Relaxed structures from a DFT study of CH3C(C)(CH3)NH2 adsorbed on Co(0001)

They can include metastable forms and reference structures, such as a clean host or a free molecule. Learned potentials proposed many of the starting structures, and made any amorphous part.

A slab (C4Co64H8N, net moment 102.3 μB), relaxed in rev-vdW-DF2 with the first 32 atoms held:
77
Lattice="9.913 0 0 -4.9565 8.5849 0 0 0 22.5" pbc="T T F"
Co 0 1.431 6
Co 2.478 1.431 6
Co 4.957 1.431 6
Co 7.435 1.431 6
Co -1.239 3.577 6
Co 1.239 3.577 6
Co 3.717 3.577 6
Co 6.196 3.577 6
Co -2.478 5.723 6
Co 0 5.723 6
Co 2.478 5.723 6
Co 4.957 5.723 6
Co -3.717 7.87 6
Co -1.239 7.87 6
Co 1.239 7.87 6
Co 3.717 7.87 6
Co 1.239 0.715 8.001
Co 3.717 0.715 8.001
Co 6.196 0.715 8.001
Co 8.674 0.715 8.001
Co 0 2.862 8.001
Co 2.478 2.862 8.001
Co 4.957 2.862 8.001
Co 7.435 2.862 8.001
Co -1.239 5.008 8.001
Co 1.239 5.008 8.001
Co 3.717 5.008 8.001
Co 6.196 5.008 8.001
Co -2.478 7.154 8.001
Co 0 7.154 8.001
Co 2.478 7.154 8.001
Co 4.957 7.154 8.001
Co -0.018 1.428 10.005
Co 7.428 1.426 10.043
Co -1.238 3.571 10.035
Co 1.243 3.57 10.029
Co 3.727 3.582 10.038
Co 6.194 3.563 10.041
Co -2.483 5.698 10.004
Co 0.002 5.718 10.028
Co 2.487 5.721 10.043
Co -3.719 7.863 10.017
Co 1.255 7.865 10.038
Co 2.512 1.42 10.052
Co 4.944 1.416 10.07
Co 4.968 5.732 10.055
Co -1.224 7.893 10.051
Co 3.735 7.865 10.057
Co 1.22 0.78 11.943
Co -2.434 7.1 11.94
Co 6.198 0.701 11.988
Co 8.658 0.729 11.981
Co 0.004 2.859 11.968
Co 2.475 2.883 11.96
Co 4.949 2.86 11.985
Co 7.438 2.859 11.984
Co -1.234 5.005 11.966
Co 1.246 5.008 11.978
Co 3.737 5.027 11.989
Co 6.203 4.979 11.979
Co 0.02 7.134 11.961
Co 2.508 7.154 11.992
Co 4.986 7.163 12.114
Co 3.7 0.701 12.168
C -3.554 7.962 13.146
N 3.268 0.463 14.24
C -2.983 8.288 14.521
H 3.223 1.403 14.649
H -0.893 8.567 14.672
H 0.841 1.545 14.793
H -1.915 6.403 14.766
C 1.022 0.598 15.323
C -2.657 7.011 15.306
H 0.052 0.094 15.441
H -3.567 6.403 15.416
H 1.437 0.807 16.322
H -2.273 7.261 16.308

A slab (C4Co64H8N, net moment 102.6 μB), relaxed in rev-vdW-DF2 with the first 32 atoms held:
77
Lattice="9.913 0 0 -4.9565 8.5849 0 0 0 22.5" pbc="T T F"
Co 0 1.431 6
Co 2.478 1.431 6
Co 4.957 1.431 6
Co 7.435 1.431 6
Co -1.239 3.577 6
Co 1.239 3.577 6
Co 3.717 3.577 6
Co 6.196 3.577 6
Co -2.478 5.723 6
Co 0 5.723 6
Co 2.478 5.723 6
Co 4.957 5.723 6
Co -3.717 7.87 6
Co -1.239 7.87 6
Co 1.239 7.87 6
Co 3.717 7.87 6
Co 1.239 0.715 8.001
Co 3.717 0.715 8.001
Co 6.196 0.715 8.001
Co 8.674 0.715 8.001
Co 0 2.862 8.001
Co 2.478 2.862 8.001
Co 4.957 2.862 8.001
Co 7.435 2.862 8.001
Co -1.239 5.008 8.001
Co 1.239 5.008 8.001
Co 3.717 5.008 8.001
Co 6.196 5.008 8.001
Co -2.478 7.154 8.001
Co 0 7.154 8.001
Co 2.478 7.154 8.001
Co 4.957 7.154 8.001
Co 4.967 1.445 10.04
Co 7.438 1.445 10.043
Co -1.229 3.566 10.036
Co 1.245 3.574 10.039
Co 3.719 3.567 10.035
Co -2.482 5.705 10.039
Co 0.006 5.723 10.028
Co 2.485 5.723 10.028
Co 4.972 5.706 10.038
Co -1.218 7.885 9.994
Co 1.245 7.873 10.039
Co 3.708 7.886 9.995
Co 0.024 1.416 10.062
Co 2.465 1.415 10.06
Co 6.202 3.589 10.06
Co -3.712 7.891 10.051
Co 3.742 0.71 11.953
Co 6.2 0.72 11.988
Co 8.658 0.71 11.956
Co 2.479 2.849 11.974
Co 0.005 2.852 11.977
Co 4.967 2.886 11.992
Co 7.433 2.885 11.996
Co -1.218 4.984 11.974
Co 1.243 5.005 11.974
Co 3.703 4.982 11.973
Co -2.393 7.114 11.954
Co 4.88 7.111 11.953
Co 0.006 7.151 11.969
Co 2.48 7.151 11.968
Co 1.242 0.692 12.173
Co 6.198 5.087 12.157
C -3.713 6.747 13.188
N 1.256 0.308 14.258
C -3.716 7.402 14.562
H 2.093 0.747 14.655
H 0.44 0.768 14.676
H -1.554 7.335 14.828
H 4.032 7.384 14.798
C 4.928 7.054 15.346
C -2.466 7.028 15.365
H -2.422 5.937 15.493
H 4.857 5.964 15.47
H 4.947 7.525 16.343
H -2.488 7.502 16.359

A slab (C4Co64H8N, net moment 102.3 μB), relaxed in rev-vdW-DF2 with the first 32 atoms held:
77
Lattice="9.913 0 0 -4.9565 8.5849 0 0 0 22.5" pbc="T T F"
Co 0 1.431 6
Co 2.478 1.431 6
Co 4.957 1.431 6
Co 7.435 1.431 6
Co -1.239 3.577 6
Co 1.239 3.577 6
Co 3.717 3.577 6
Co 6.196 3.577 6
Co -2.478 5.723 6
Co 0 5.723 6
Co 2.478 5.723 6
Co 4.957 5.723 6
Co -3.717 7.87 6
Co -1.239 7.87 6
Co 1.239 7.87 6
Co 3.717 7.87 6
Co 1.239 0.715 8.001
Co 3.717 0.715 8.001
Co 6.196 0.715 8.001
Co 8.674 0.715 8.001
Co 0 2.862 8.001
Co 2.478 2.862 8.001
Co 4.957 2.862 8.001
Co 7.435 2.862 8.001
Co -1.239 5.008 8.001
Co 1.239 5.008 8.001
Co 3.717 5.008 8.001
Co 6.196 5.008 8.001
Co -2.478 7.154 8.001
Co 0 7.154 8.001
Co 2.478 7.154 8.001
Co 4.957 7.154 8.001
Co 0.006 1.433 10.022
Co 2.484 1.429 10.035
Co 4.963 1.434 10.022
Co 1.248 3.58 10.034
Co 3.722 3.58 10.036
Co -2.472 5.724 10.027
Co 0.006 5.72 10.035
Co 2.484 5.721 10.048
Co 4.962 5.72 10.036
Co -3.713 7.868 10.034
Co -1.231 7.869 10.033
Co 1.254 7.864 10.033
Co 3.715 7.863 10.035
Co 7.441 1.445 10.052
Co -1.248 3.56 10.062
Co 6.217 3.561 10.065
Co 1.239 0.715 11.974
Co 3.725 0.715 11.974
Co 6.148 0.678 12.008
Co 8.726 0.682 12.007
Co 0.039 2.867 11.96
Co 2.482 2.856 11.983
Co 4.926 2.868 11.961
Co -1.222 5.031 11.955
Co 1.24 5.01 11.986
Co 3.725 5.01 11.988
Co 6.186 5.03 11.959
Co 2.482 7.136 11.993
Co -2.475 7.16 11.976
Co 0.004 7.159 11.976
Co 4.959 7.158 11.979
Co 7.443 2.918 12.194
C 7.434 1.259 13.179
N 7.441 3.25 14.261
C 7.426 1.778 14.602
H -1.631 3.731 14.594
H 6.611 3.749 14.594
H -0.327 1.713 14.845
H 5.262 1.755 14.815
C 6.154 1.42 15.366
C 8.68 1.399 15.385
H 6.083 0.328 15.474
H 8.728 0.306 15.5
H 6.163 1.878 16.369
H 8.666 1.862 16.385
